Relaxed structures from a DFT study of a free-standing (111) film of 2 cation layers cut from monoclinic (P21/c) ZrO2; with 4 H2O taken up on each face per 49 Å² cell

They can include metastable forms, forms that only their symmetry keeps from distorting, and reference structures, such as a clean host or a free molecule. Many lattices were held, and may come from another functional. Learned potentials proposed many of the starting structures, and made any amorphous part.

A film (16 H, 24 O and 8 Zr atoms), relaxed in r2SCAN+rVV10:
48
Lattice="7.3283 0 0 -3.1496 6.743 0 0 0 22" pbc="T T F"
H 3.991 0.3 6.996
H 4.327 1.799 7.11
O 4.721 0.913 7.173
H 0.908 2.787 7.21
H 3.412 4.828 7.156
H 2.471 2.933 7.343
O 1.736 2.275 7.367
H -1.465 3.703 7.469
O 3.847 4.119 7.645
H -1.829 5.889 7.663
O -0.567 3.541 7.805
H -0.498 2.057 8.322
O -1.175 6.19 8.303
O -0.347 1.211 8.849
O 1.672 5.403 8.775
O 3.55 2.028 9.292
Zr 5.085 0.562 9.534
Zr 1.734 1.18 9.49
Zr -0.157 4.617 9.571
Zr 3.251 4.171 9.717
O 1.308 3.197 10.102
O 5.283 4.133 10.209
O 0.008 6.539 10.484
O 3.209 6.039 10.66
O 5.346 1.534 11.347
O 1.219 1.032 11.525
O 3.27 3.443 11.796
O -0.082 4.375 11.905
Zr 5.302 3.402 12.288
Zr 1.383 2.955 12.436
Zr 6.618 0.267 12.472
Zr -0.508 6.392 12.519
O -2.324 5.545 12.721
O -0.444 2.17 13.23
O 1.574 6.361 13.161
O 2.411 1.387 13.702
H 1.727 5.515 13.687
O 1.794 4.032 14.202
H 3.078 1.7 14.322
O 4.706 3.433 14.357
H 2.69 3.869 14.542
O -0.509 5.293 14.643
H -1.241 4.633 14.666
H 5.155 2.729 14.841
H 0.321 4.784 14.799
O 3.842 6.682 14.835
H 4.251 5.805 14.907
H 0.381 0.568 15.004

A film (16 H, 24 O and 8 Zr atoms), relaxed in r2SCAN+rVV10:
48
Lattice="7.3283 0 0 -3.1496 6.743 0 0 0 22.2" pbc="T T F"
H 4.047 0.092 6.981
H 4.217 1.624 7.008
O 4.701 0.793 7.121
H 0.928 2.808 7.164
H 3.399 4.895 7.152
O 1.761 2.3 7.315
H 2.49 2.963 7.298
H -1.431 3.7 7.402
O 3.884 4.205 7.621
H -1.906 5.795 7.713
O -0.543 3.533 7.761
H -0.488 2.052 8.257
O -1.199 6.156 8.266
O 1.675 5.384 8.745
O -0.336 1.199 8.774
O 3.564 2.019 9.223
Zr 1.744 1.166 9.42
Zr 5.105 0.554 9.485
Zr -0.156 4.605 9.539
Zr 3.261 4.162 9.681
O 1.307 3.177 10.064
O 5.295 4.116 10.179
O 0.024 6.537 10.43
O 3.243 6.034 10.602
O 5.374 1.528 11.29
O 1.206 0.996 11.448
O 3.27 3.452 11.749
O -0.075 4.368 11.894
Zr 5.308 3.383 12.267
Zr 6.634 0.246 12.421
Zr 1.388 2.92 12.369
Zr -0.497 6.403 12.454
O -2.291 5.519 12.742
O 1.605 6.328 13.065
O -0.423 2.147 13.199
O 2.488 1.395 13.614
H 1.738 5.47 13.581
H 3.288 1.884 13.971
O 4.45 3.001 14.171
O 1.699 4.018 14.159
H 2.56 3.826 14.563
H 0.354 4.828 14.743
O -0.381 5.506 14.74
H 5.126 2.69 14.78
H -2.736 6.019 14.775
O 3.895 6.697 14.788
H 0.165 0.799 14.938
H -0.013 6.258 15.219

A film (16 H, 24 O and 8 Zr atoms), relaxed in r2SCAN+rVV10:
48
Lattice="7.3283 0 0 -3.1496 6.743 0 0 0 22.1" pbc="T T F"
H -0.657 4.178 7.008
H 3.796 0.976 7.051
H 1.635 6.528 7.102
O 4.721 0.748 7.223
H 0.997 2.843 7.335
O 1.831 2.304 7.426
H 2.557 2.974 7.415
H 4.665 3.704 7.686
O -0.409 3.632 7.757
O 3.889 4.27 7.805
H -2.099 5.786 7.964
H -0.523 2.002 8.22
O -1.311 6.151 8.409
O -0.372 1.282 8.873
O 1.671 5.422 8.866
O 3.552 2.016 9.351
Zr 1.734 1.188 9.542
Zr 5.084 0.588 9.612
Zr -0.165 4.625 9.636
Zr 3.247 4.199 9.791
O 1.313 3.206 10.164
O 5.31 4.068 10.273
O 0.01 6.531 10.538
O 3.277 6.087 10.692
O 5.317 1.517 11.442
O 1.242 1.046 11.584
O 3.278 3.479 11.871
O -0.07 4.375 11.976
Zr 5.317 3.402 12.355
Zr 6.639 0.267 12.536
Zr 1.399 2.959 12.499
Zr -0.484 6.395 12.578
O -2.299 5.55 12.764
O 1.602 6.33 13.208
O -0.433 2.163 13.293
H 1.747 5.488 13.743
O 2.437 1.389 13.757
O 1.793 4.017 14.284
H 3.074 1.685 14.414
O 4.729 3.486 14.434
H 2.691 3.862 14.62
H -1.229 4.663 14.728
O -0.491 5.319 14.707
H 5.157 2.781 14.935
H 0.334 4.802 14.865
H 4.218 5.721 14.94
O 3.845 6.618 14.892
H 0.407 0.466 15.092
